Relaxed surfaces of CuAg2Au5Pt4 (Amm2)

Miller indices refer to the conventional cell with roughly a = 9.5 Å, b = 8.4 Å, c = 4.9 Å. A slab's termination, or an adsorbate's site, needn't be the most stable one. Unless it was free, the lattice is the bulk crystal's, which may come from another functional.

A (100) slab (2 Ag, 5 Au, 1 Cu and 4 Pt atoms), relaxed in RPBE with the first 6 atoms held:
12
Lattice="4.9495 0 0 -2.4581 4.296 0 0 0 21.5744" pbc="T T F"
Au 0.856 1.476 5.892
Pt 3.369 0.051 5.995
Pt -1.629 2.95 5.995
Ag 2.525 1.429 8.3
Ag -0.014 2.902 8.3
Cu 2.439 4.205 8.3
Pt 3.333 0.006 10.647
Au 0.825 1.422 10.626
Pt -1.65 2.896 10.647
Au 0.003 0.006 13.214
Au 2.492 1.443 13.183
Au 0.014 2.88 13.183

A (100) slab with OH added as an adsorbate (6 Ag, 15 Au, 3 Cu, 1 H, 1 O and 12 Pt atoms), relaxed in RPBE with the first 18 atoms held:
38
Lattice="-7.4076 4.296 0 -0.0333 -8.5919 0 0 0 21.5744" pbc="T T F"
Au -2.493 -7.153 5.89
Au -4.971 -5.716 5.89
Au -7.44 -4.295 5.864
Au -2.491 -4.295 5.864
Au -4.951 -2.857 5.89
Au -7.429 -1.42 5.89
Au -2.479 -1.42 5.89
Au -4.949 0.001 5.864
Au -7.409 1.439 5.89
Pt -1.683 -5.703 8.425
Pt -4.114 -4.293 8.425
Au -6.618 -2.876 8.444
Au -1.668 -2.876 8.444
Pt -4.141 -1.407 8.425
Pt -6.572 0.003 8.425
Pt -1.623 0.003 8.425
Au -4.126 1.42 8.444
Pt -6.599 2.889 8.425
Cu -5.006 -0.1 10.75
Ag -2.459 -7.149 10.797
Ag -4.985 -5.717 10.767
Ag -0.073 -5.699 10.802
Cu -2.538 -4.419 10.783
Ag -4.941 -2.869 10.765
Ag -2.5 -1.409 10.763
Cu -0.049 -0.091 10.757
Ag -7.396 1.426 10.769
Pt -4.066 -4.245 13.054
Pt -4.104 -1.36 13.073
Pt -1.565 0.007 13.063
Pt -6.491 0.051 13.066
Pt -6.558 2.927 13.076
Pt -1.642 -5.653 13.21
Au -6.55 -2.854 13.184
Au -1.62 -2.813 13.183
Au -4.094 1.453 13.182
O -1.603 -5.762 15.223
H -1.037 -5.031 15.532

A (100) slab with OH added as an adsorbate (6 Ag, 15 Au, 3 Cu, 1 H, 1 O and 12 Pt atoms), relaxed in RPBE with the first 18 atoms held:
38
Lattice="-7.4076 4.296 0 -0.0333 -8.5919 0 0 0 21.5744" pbc="T T F"
Au -2.493 -7.153 5.89
Au -4.971 -5.716 5.89
Au -7.44 -4.295 5.864
Au -2.491 -4.295 5.864
Au -4.951 -2.857 5.89
Au -7.429 -1.42 5.89
Au -2.479 -1.42 5.89
Au -4.949 0.001 5.864
Au -7.409 1.439 5.89
Pt -1.683 -5.703 8.425
Pt -4.114 -4.293 8.425
Au -6.618 -2.876 8.444
Au -1.668 -2.876 8.444
Pt -4.141 -1.407 8.425
Pt -6.572 0.003 8.425
Pt -1.623 0.003 8.425
Au -4.126 1.42 8.444
Pt -6.599 2.889 8.425
Ag -2.511 -1.384 10.742
Ag -2.454 -7.131 10.796
Ag -0.047 -5.7 10.81
Cu -2.547 -4.409 10.779
Ag -4.926 -2.871 10.754
Cu -5.042 -0.082 10.827
Cu -0.052 -0.105 10.751
Ag -7.385 1.403 10.785
Ag -4.964 2.878 10.762
Pt -4.084 -4.294 13.065
Au -6.555 -2.945 13.125
Au -1.685 -2.826 13.116
Pt -4.107 -1.411 13.07
Pt -1.585 -0.014 13.064
Au -4.102 1.42 13.136
Pt -6.587 2.882 13.077
Pt -1.689 -5.737 13.19
Pt -6.496 -0.008 13.174
O -0.383 -5.061 14.845
H -0.815 -4.282 15.243

A (100) slab with OH added as an adsorbate (6 Ag, 15 Au, 3 Cu, 1 H, 1 O and 12 Pt atoms), relaxed in RPBE with the first 18 atoms held:
38
Lattice="-7.4076 4.296 0 -0.0333 -8.5919 0 0 0 21.5744" pbc="T T F"
Au -6.585 -2.82 5.892
Au -1.635 -2.82 5.892
Au -4.093 1.476 5.892
Pt -1.662 -5.642 5.995
Pt -4.071 -4.245 5.995
Pt -4.12 -1.346 5.995
Pt -6.53 0.051 5.995
Pt -1.58 0.051 5.995
Pt -6.578 2.95 5.995
Ag -2.457 -7.163 8.3
Ag -4.997 -5.69 8.3
Ag -0.047 -5.69 8.3
Cu -2.544 -4.387 8.3
Ag -4.916 -2.867 8.3
Ag -2.505 -1.394 8.3
Cu -5.002 -0.091 8.3
Cu -0.053 -0.091 8.3
Ag -7.374 1.429 8.3
Pt -1.697 -5.69 10.624
Au -6.625 -2.875 10.617
Au -1.701 -2.883 10.598
Pt -6.566 0.008 10.645
Pt -1.619 -0.009 10.626
Au -4.134 1.417 10.643
Pt -6.599 2.886 10.647
Pt -4.144 -4.327 10.7
Pt -4.162 -1.381 10.686
Au -2.352 -7.152 13.079
Au -7.356 1.437 13.081
Au -7.35 -4.297 13.217
Au -2.382 -4.287 13.246
Au -4.863 -2.847 13.155
Au -7.338 -1.415 13.182
Au -2.376 -1.422 13.204
Au -4.86 -5.658 13.274
Au -4.844 -0.054 13.36
O -4.93 1.495 15.069
H -4.049 1.501 15.485

A (100) slab with O2H added as an adsorbate (6 Ag, 15 Au, 3 Cu, 1 H, 2 O and 12 Pt atoms), relaxed in RPBE with the first 18 atoms held:
39
Lattice="-7.4076 4.296 0 -0.0333 -8.5919 0 0 0 21.5744" pbc="T T F"
Au -2.493 -7.153 5.89
Au -4.971 -5.716 5.89
Au -7.44 -4.295 5.864
Au -2.491 -4.295 5.864
Au -4.951 -2.857 5.89
Au -7.429 -1.42 5.89
Au -2.479 -1.42 5.89
Au -4.949 0.001 5.864
Au -7.409 1.439 5.89
Pt -1.683 -5.703 8.425
Pt -4.114 -4.293 8.425
Au -6.618 -2.876 8.444
Au -1.668 -2.876 8.444
Pt -4.141 -1.407 8.425
Pt -6.572 0.003 8.425
Pt -1.623 0.003 8.425
Au -4.126 1.42 8.444
Pt -6.599 2.889 8.425
Cu -5.007 -0.1 10.75
Ag -2.458 -7.15 10.796
Ag -4.982 -5.714 10.766
Ag -0.071 -5.697 10.8
Cu -2.536 -4.409 10.784
Ag -4.937 -2.868 10.763
Ag -2.5 -1.404 10.76
Cu -0.047 -0.091 10.754
Ag -7.391 1.426 10.767
Pt -4.065 -4.255 13.059
Pt -4.1 -1.369 13.074
Pt -6.495 0.039 13.064
Pt -1.563 0.006 13.065
Pt -6.555 2.921 13.075
Pt -1.634 -5.669 13.225
Au -6.546 -2.86 13.176
Au -1.621 -2.82 13.167
Au -4.091 1.447 13.18
O -1.71 -5.806 15.263
O -0.673 -5.096 15.952
H -1.123 -4.253 16.174
